Relaxed structures from a DFT study of interstitial Al in Al2O3 (R-3c)

They can include metastable forms, forms that only their symmetry keeps from distorting, and reference structures, such as a clean host or a free molecule. Many lattices were held, and may come from another functional. Learned potentials proposed many of the starting structures, and made any amorphous part.

A supercell with the defect (77 Al and 114 O atoms, charge -1), relaxed in r2SCAN:
191
Lattice="4.7596 10.9917 -4.3321 7.1393 -9.6178 -4.3321 -11.8989 -1.374 -4.3321" pbc="T T T"
Al -0.011 -0.003 -11.102
Al -0.006 -2.74 -10.593
Al -2.372 1.373 -10.599
Al 2.372 1.38 -10.599
O -3.302 -0.019 -9.883
O -0.929 -4.107 -9.752
O 1.653 -2.846 -9.759
O -0.723 -1.259 -9.788
O 4.032 -1.263 -9.751
O 1.473 -0.008 -9.768
O 6.206 0.008 -9.75
O -0.701 1.284 -9.796
O 4.016 1.26 -9.752
O 1.658 2.866 -9.754
O -0.913 4.113 -9.755
O -3.099 5.384 -9.75
O -3.135 -5.349 -9.746
O -3.123 -2.826 -9.724
O -3.095 2.858 -9.736
Al -4.764 -5.486 -8.896
Al -0.012 -5.479 -8.906
Al 2.396 -1.382 -8.917
Al 7.136 -1.365 -8.911
Al -2.41 -1.29 -8.913
Al 4.76 2.744 -8.929
Al 0.023 2.753 -8.921
Al -2.382 6.878 -8.908
Al -4.714 2.754 -8.84
Al -5.267 0.017 -8.634
Al 0.053 -0.006 -8.486
Al -4.769 -8.239 -8.427
Al -2.377 -4.087 -8.404
Al 2.399 -4.13 -8.43
Al 4.763 -0.001 -8.43
Al 9.519 0.003 -8.438
Al -2.368 4.141 -8.412
Al 2.401 4.126 -8.429
Al -4.771 8.242 -8.43
O -6.835 -0.116 -7.674
O -1.564 -0.074 -7.728
O -3.843 -9.618 -7.593
O -6.414 -8.351 -7.587
O -1.687 -8.344 -7.57
O -4.03 -6.763 -7.579
O -6.22 -5.508 -7.585
O -1.467 -5.476 -7.567
O 3.304 -5.482 -7.556
O -4.037 -4.253 -7.564
O 0.762 -4.251 -7.582
O 5.5 -4.23 -7.572
O -1.512 -2.692 -7.567
O -6.445 -2.648 -7.613
O 3.118 -2.646 -7.596
O 7.869 -2.623 -7.57
O 0.958 -1.38 -7.601
O 5.672 -1.388 -7.596
O 10.43 -1.367 -7.588
O 3.12 -0.121 -7.595
O 7.853 -0.118 -7.61
O 0.773 1.498 -7.624
O 5.493 1.496 -7.614
O 10.257 1.493 -7.624
O -6.189 2.739 -7.599
O 3.304 2.746 -7.6
O -1.336 2.836 -7.59
O 8.062 2.766 -7.619
O 5.473 4.024 -7.606
O -4.025 4.106 -7.585
O 0.785 4.051 -7.568
O -6.422 5.615 -7.578
O -1.644 5.614 -7.569
O 3.12 5.605 -7.57
O -3.843 6.885 -7.58
O -6.416 8.129 -7.598
O -4.046 9.727 -7.585
O 0.696 -6.732 -7.542
O 0.928 6.862 -7.546
O -1.663 8.109 -7.547
O -3.596 -1.607 -7.404
O -3.727 1.774 -7.398
Al -2.057 1.429 -6.753
Al 2.385 1.359 -6.756
Al 7.172 1.389 -6.816
Al -7.136 -6.876 -6.732
Al -2.385 -6.854 -6.736
Al 2.375 -6.865 -6.743
Al -4.8 -2.804 -6.688
Al 0.093 -2.783 -6.746
Al 4.755 -2.759 -6.746
Al 9.52 -2.731 -6.727
Al -4.178 0.068 -6.685
Al -7.196 1.427 -6.71
Al -4.767 5.53 -6.74
Al 0.005 5.517 -6.725
Al 4.77 5.497 -6.731
Al -2.405 9.606 -6.736
Al 2.383 -9.613 -6.259
Al -4.749 -5.526 -6.255
Al -7.239 -1.396 -6.281
Al 2.368 -1.381 -6.282
Al 7.125 -1.374 -6.26
Al -9.579 2.778 -6.252
Al 0.111 2.844 -6.255
Al 4.719 2.766 -6.308
Al -2.375 6.867 -6.255
Al 0 -5.499 -6.25
Al 4.763 -5.51 -6.246
Al -2.218 -1.566 -6.208
Al -4.691 2.795 -6.166
Al 7.146 6.849 -6.247
Al 2.386 6.875 -6.24
O -2.594 0.108 -5.592
O 6.271 0.086 -5.492
O 3.799 1.358 -5.474
O 6.37 2.704 -5.5
O 4.028 -9.729 -5.423
O 1.645 -8.132 -5.423
O 6.403 -8.132 -5.421
O -0.923 -6.872 -5.416
O 3.835 -6.868 -5.415
O -3.098 -5.618 -5.407
O 1.654 -5.61 -5.406
O 6.408 -5.601 -5.401
O -5.481 -4.097 -5.399
O -0.71 -4.032 -5.386
O 4.04 -4.029 -5.408
O -8.126 -2.78 -5.426
O 1.498 -2.778 -5.426
O 6.207 -2.745 -5.415
O -5.701 -1.724 -5.355
O -10.28 -1.496 -5.407
O -0.613 -1.534 -5.408
O 3.989 -1.537 -5.44
O -7.92 0.118 -5.404
O 1.649 0.11 -5.44
O -10.467 1.378 -5.412
O -0.742 1.497 -5.414
O -7.991 2.703 -5.392
O 1.704 2.67 -5.414
O 4.032 4.239 -5.418
O -5.485 4.275 -5.408
O -0.698 4.275 -5.404
O -3.286 5.506 -5.397
O 1.472 5.514 -5.392
O 6.23 5.489 -5.407
O -0.724 6.771 -5.405
O 4.036 6.756 -5.414
O 6.386 8.33 -5.418
O 1.65 8.357 -5.412
O 3.827 9.615 -5.424
O -3.286 -2.795 -5.316
O -5.895 1.625 -5.346
O -3.056 2.677 -5.293
Al 4.758 -8.24 -4.585
Al 2.393 -4.137 -4.566
Al 4.591 -0.079 -4.593
Al -9.552 -0.006 -4.578
Al 0.01 0.02 -4.586
Al 2.397 4.148 -4.553
Al 4.747 8.242 -4.573
Al -2.367 -4.153 -4.534
Al -5.003 -0.016 -4.541
Al -2.342 4.142 -4.535
Al 2.372 -6.863 -4.102
Al -4.766 -2.771 -4.066
Al 0.012 -2.765 -4.085
Al 4.753 -2.78 -4.091
Al -7.221 1.442 -4.078
Al -2.415 1.369 -4.11
Al 2.371 1.394 -4.086
Al 0.011 5.516 -4.083
Al 4.779 5.494 -4.09
O 3.169 -0.091 -3.281
O -1.46 0.007 -3.266
O 3.11 5.407 -3.253
O 3.112 -5.398 -3.242
O 0.93 -4.131 -3.244
O -1.641 -2.863 -3.234
O 3.103 -2.888 -3.247
O -4.072 -1.275 -3.222
O 0.701 -1.278 -3.242
O -6.297 0.023 -3.233
O -4.052 1.257 -3.231
O 0.734 1.262 -3.24
O -1.641 2.858 -3.219
O 3.058 2.902 -3.236
O 0.903 4.142 -3.236
Al -2.395 -1.372 -2.424
Al 2.322 -1.426 -2.401
Al -0.006 2.743 -2.405
Al -0.014 -0.002 -1.933
